Relaxed surfaces of Y3ScO6 (Ia-3)

Miller indices refer to the conventional cell with roughly a = 10.5 Å. A slab's termination, or an adsorbate's site, needn't be the most stable one. Unless it was free, the lattice is the bulk crystal's, which may come from another functional.

A (111) slab (96 O, 16 Sc and 48 Y atoms), relaxed in r2SCAN:
160
Lattice="14.7379 0 0 7.3689 12.7634 0 0 0 26.3855" pbc="T T F"
O 5.684 3.301 7.712
O 9.037 3.272 7.712
O 7.386 6.191 7.712
O 7.549 0.045 7.988
O 3.633 6.203 7.988
O 10.924 6.515 7.988
O 14.959 6.328 8.167
O 12.739 9.408 8.167
O 16.516 9.791 8.167
O 16.587 3.552 8.26
O 9.52 9.386 8.26
O 18.106 12.589 8.26
Sc 7.369 4.254 8.466
Y 12.909 7.185 8.481
Y 16.798 7.587 8.481
Y 14.506 10.754 8.481
Y 5.835 1.3 8.569
Y 10.694 4.403 8.569
Y 5.578 7.06 8.569
Y 9.171 1.331 8.765
Y 3.936 4.155 8.765
Y 8.999 7.277 8.765
Sc 14.839 4.367 8.854
Sc 11.101 10.492 8.854
Sc 18.274 10.667 8.854
Y 12.536 0.845 8.993
Y 1.833 1.484 8.993
Y 7.738 10.434 8.993
O 14.391 2.106 9.111
O 20.456 11.41 9.111
O 9.366 12.011 9.111
O 12.836 4.952 9.306
O 18.769 8.641 9.306
O 12.608 11.934 9.306
O 3.928 1.924 9.588
O 11.108 2.44 9.588
O 7.071 8.4 9.588
O 7.319 2.328 9.736
O 9.062 5.175 9.736
O 5.725 5.261 9.736
O 16.366 7.509 10.644
O 13.057 7.599 10.644
O 14.79 10.419 10.644
O 15.064 4.35 10.879
O 10.973 10.306 10.879
O 18.176 10.871 10.879
O 9.432 0.817 11.099
O 3.361 4.186 11.099
O 9.314 7.76 11.099
O 12.707 0.797 11.164
O 1.706 1.36 11.164
O 7.694 10.606 11.164
Y 14.41 2.257 11.481
Y 13.138 5.461 11.481
Y 18.177 8.647 11.481
Y 12.898 11.418 11.481
Y 20.316 11.351 11.481
Y 9.488 11.919 11.481
Sc 10.976 2.123 11.678
Sc 3.719 2.196 11.678
Sc 7.411 8.444 11.678
Sc 14.738 8.509 11.693
Y 7.642 1.988 11.88
Y 5.27 5.151 11.88
Y 9.195 5.624 11.88
Y 16.617 5.623 11.912
Y 11.299 8.325 11.912
Y 16.298 11.579 11.912
O 5.624 2.943 12.198
O 9.377 3.4 12.198
O 7.105 6.421 12.198
O 3.996 0.091 12.29
O 12.661 3.415 12.29
O 5.45 9.257 12.29
O 11.314 6.147 12.551
O 18.495 6.725 12.551
O 14.404 12.655 12.551
O 14.692 6.62 12.727
O 16.397 9.413 12.727
O 13.125 9.494 12.727
O 14.784 1.889 13.658
O 8.982 11.779 13.658
O 20.447 11.859 13.658
O 10.981 1.784 13.834
O 3.423 2.362 13.834
O 7.703 8.618 13.834
O 16.814 5.094 14.096
O 10.742 8.418 14.096
O 16.657 12.015 14.096
O 7.633 2.088 14.188
O 5.36 5.109 14.188
O 9.114 5.566 14.188
Y 3.439 0.184 14.474
Y 5.543 2.885 14.505
Y 12.859 2.886 14.474
Y 9.468 3.358 14.505
Y 7.096 6.521 14.505
Y 5.809 9.693 14.474
Sc 0 0 14.693
Sc 7.327 0.065 14.707
Sc 11.018 6.313 14.707
Sc 3.762 6.386 14.707
Y 16.338 3.048 14.904
Y 15.066 6.251 14.904
Y 12.619 9.354 14.904
Y 9.208 9.854 14.904
Y 16.529 9.922 14.904
Y 18.667 12.625 14.904
O 13.032 7.149 15.222
O 16.768 7.712 15.222
O 14.413 10.666 15.222
O 5.424 0.749 15.286
O 11.377 4.323 15.286
O 5.306 7.692 15.286
O 14.411 4.159 15.506
O 18.668 10.401 15.506
O 11.134 10.967 15.506
O 1.68 0.91 15.741
O 13.11 1 15.741
O 7.317 10.853 15.741
O 9.013 3.248 16.65
O 5.676 3.334 16.65
O 7.419 6.181 16.65
O 7.667 0.109 16.798
O 3.63 6.069 16.798
O 10.81 6.585 16.798
O 16.639 3.557 17.08
O 9.499 9.338 17.08
O 18.075 12.631 17.08
O 15.085 6.403 17.275
O 12.74 9.262 17.275
O 16.388 9.862 17.275
Y 12.905 7.025 17.392
Y 16.94 7.664 17.392
Y 14.369 10.839 17.392
Sc 14.636 4.141 17.531
Sc 18.571 10.605 17.531
Sc 11.006 10.78 17.531
Y 5.739 1.232 17.62
Y 10.802 4.354 17.62
Y 5.566 7.177 17.62
Y 9.16 1.449 17.816
Y 4.043 4.106 17.816
Y 8.903 7.209 17.816
Y 12.677 0.922 17.904
Y 1.829 1.324 17.904
Sc 7.369 4.254 17.919
Y 7.601 10.518 17.904
O 12.889 4.957 18.126
O 18.739 8.683 18.126
O 12.586 11.886 18.126
O 14.517 2.181 18.218
O 20.329 11.482 18.218
O 9.368 11.864 18.218
O 3.813 1.993 18.397
O 11.105 2.306 18.397
O 7.189 8.464 18.397
O 7.352 2.318 18.673
O 5.701 5.237 18.673
O 9.054 5.208 18.673
